Relaxed surfaces of AgHg2InTe4 (I-42m)

Miller indices refer to the conventional cell with roughly a = 6.5 Å, c = 13.0 Å. A slab's termination, or an adsorbate's site, needn't be the most stable one. Unless it was free, the lattice is the bulk crystal's, which may come from another functional.

A (001) slab with Hg2Te4 beyond the crystal's formula (Ag4Hg10In4Te20), relaxed in r2SCAN:
38
Lattice="6.5466 0 0 0 13.0933 0 0 0 30.7053" pbc="T T F"
Te 4.205 2.239 7.396
Te 2.326 4.283 7.397
Hg 6.538 3.261 8.739
Hg 3.547 0.5 9.629
Hg 2.999 6.032 9.616
Te 1.513 8.222 10.258
Te 5.055 11.423 10.28
Te 1.381 1.737 10.767
Te 5.155 4.789 10.766
Ag 3.279 9.817 11.756
Ag 3.258 3.271 12.19
In 0.13 6.733 12.178
In 6.419 12.906 12.222
Te 4.849 8.294 13.624
Te 1.742 11.353 13.636
Te 4.818 1.565 13.764
Te 1.703 4.993 13.75
Hg 6.464 3.346 15.227
Hg 0.106 9.743 15.293
Hg 3.379 6.624 15.412
Hg 3.191 13.021 15.479
Te 1.545 1.708 16.941
Te 4.976 11.373 16.955
Te 5.016 5.014 17.069
Te 1.576 8.072 17.082
Ag 6.531 0.002 18.516
In 3.146 3.461 18.484
In 3.403 9.634 18.528
Ag 0.006 6.549 18.95
Te 4.655 1.536 19.938
Te 1.882 11.578 19.94
Te 1.781 4.944 20.425
Te 4.787 8.145 20.448
Hg 0.274 2.773 21.076
Hg 6.272 10.334 21.09
Hg 3.265 0.012 21.967
Te 0.932 1.034 23.309
Te 5.599 12.084 23.308

A (001) slab with Ag2Hg2Te4 beyond the crystal's formula (Ag6Hg10In4Te20), relaxed in r2SCAN:
40
Lattice="6.5466 0 0 0 13.0933 0 0 0 33.8811" pbc="T T F"
Ag 0.024 0.023 8.833
Te 4.817 2.002 8.837
Te 1.749 11.112 8.832
Hg 3.326 13.071 9.887
Hg 6.061 2.927 11.166
Hg 0.497 10.179 11.152
Te 1.814 7.921 12.044
Te 4.732 5.18 12.05
Te 1.71 1.567 12.192
Te 4.833 11.515 12.191
Ag 3.33 3.381 13.601
Ag 3.201 9.715 13.616
In 0 6.556 13.674
In 6.54 0.002 13.789
Te 4.869 1.719 15.297
Te 1.621 4.85 15.284
Te 4.926 8.257 15.291
Te 1.646 11.365 15.305
Hg 3.271 6.557 16.814
Hg 3.263 13.084 16.862
Hg 6.536 3.283 17.019
Hg 6.544 9.81 17.067
Te 1.596 1.554 18.584
Te 4.919 5.001 18.576
Te 1.653 8.11 18.591
Te 4.894 11.516 18.597
In 3.266 3.271 20.092
In 3.273 9.811 20.207
Ag 6.475 6.652 20.265
Ag 0.056 12.986 20.28
Te 4.983 1.706 21.689
Te 1.56 4.851 21.69
Te 5.087 8.446 21.837
Te 1.458 11.187 21.831
Hg 2.788 0.346 22.715
Hg 3.771 6.187 22.729
Hg 0.053 3.296 23.994
Te 1.544 1.271 25.044
Ag 3.298 3.25 25.048
Te 5.022 5.254 25.049
